Relaxed point defects in Pt17Mg32 (P-4m2)

Each is one defect in a periodic cell, named by the atoms that it adds and removes. Nearby atoms may have rearranged, and its site needn't be the most stable one. Unless it was free, the lattice is the bulk crystal's, which may come from another functional.

One Pt vacancy (Mg64Pt33), relaxed in r2SCAN:
97
Lattice="8.5079 8.5079 0 -8.5079 8.5079 0 0 0 12.0443" pbc="T T T"
Mg -1.695 1.695 0
Mg 1.695 1.695 0
Mg -1.799 6.709 0
Mg 1.799 6.709 0
Mg -6.813 6.813 0
Mg 6.813 6.813 0
Pt 0 8.508 0
Mg -1.799 10.307 0
Mg 1.799 10.307 0
Mg 0 4.229 0.597
Mg 0 12.786 0.597
Pt -2.631 4.262 1.142
Pt 2.631 4.262 1.142
Pt -2.631 12.754 1.142
Pt 2.631 12.754 1.142
Mg -4.277 6.373 1.517
Mg 4.277 6.373 1.517
Mg -4.277 10.643 1.517
Mg 4.277 10.643 1.517
Pt -5.877 8.508 1.863
Pt -2.687 8.508 1.901
Pt 2.687 8.508 1.901
Pt 5.877 8.508 1.863
Mg 0 0 2.411
Mg 0 8.508 2.545
Mg -1.688 2.56 3.013
Mg 1.688 2.56 3.013
Mg -1.718 5.948 3.028
Mg 1.718 5.948 3.028
Mg -1.718 11.067 3.028
Mg 1.718 11.067 3.028
Mg -1.688 14.456 3.013
Mg 1.688 14.456 3.013
Mg -4.254 4.254 3.618
Mg 4.254 4.254 3.618
Pt -4.255 6.882 4.159
Pt 4.255 6.882 4.159
Pt -4.255 10.133 4.159
Pt 4.255 10.133 4.159
Mg -6.381 8.508 4.517
Mg -2.146 8.508 4.536
Mg 2.146 8.508 4.536
Mg 6.381 8.508 4.517
Pt 0 1.615 4.88
Pt 0 6.896 4.87
Pt 0 10.12 4.87
Pt 0 15.401 4.88
Mg 0 4.251 5.407
Mg 0 12.765 5.407
Mg -2.549 2.549 6.022
Mg 2.549 2.549 6.022
Mg -5.959 5.959 6.022
Mg -2.556 5.952 6.022
Mg 2.556 5.952 6.022
Mg 5.959 5.959 6.022
Mg -2.556 11.063 6.022
Mg 2.556 11.063 6.022
Mg -4.257 8.508 6.637
Mg 4.257 8.508 6.637
Pt -6.893 8.508 7.164
Pt -1.612 8.508 7.174
Pt 1.612 8.508 7.174
Pt 6.893 8.508 7.164
Mg 0 2.127 7.527
Mg 0 6.362 7.509
Mg 0 10.654 7.509
Mg 0 14.889 7.527
Pt -1.626 4.253 7.885
Pt 1.626 4.253 7.885
Pt -1.626 12.763 7.885
Pt 1.626 12.763 7.885
Mg -4.254 4.254 8.426
Mg 4.254 4.254 8.426
Mg -5.948 6.82 9.032
Mg -2.56 6.79 9.016
Mg 2.56 6.79 9.016
Mg 5.948 6.82 9.032
Mg -5.948 10.196 9.032
Mg -2.56 10.225 9.016
Mg 2.56 10.225 9.016
Mg 5.948 10.196 9.032
Mg 0 8.508 9.499
Mg 0 0 9.634
Pt 0 5.821 10.143
Pt 0 11.195 10.143
Pt 0 2.631 10.182
Pt 0 14.384 10.182
Mg -2.135 4.231 10.527
Mg 2.135 4.231 10.527
Mg -2.135 12.785 10.527
Mg 2.135 12.785 10.527
Pt -4.246 5.877 10.903
Pt 4.246 5.877 10.903
Pt -4.246 11.139 10.903
Pt 4.246 11.139 10.903
Mg -4.278 8.508 11.447
Mg 4.278 8.508 11.447
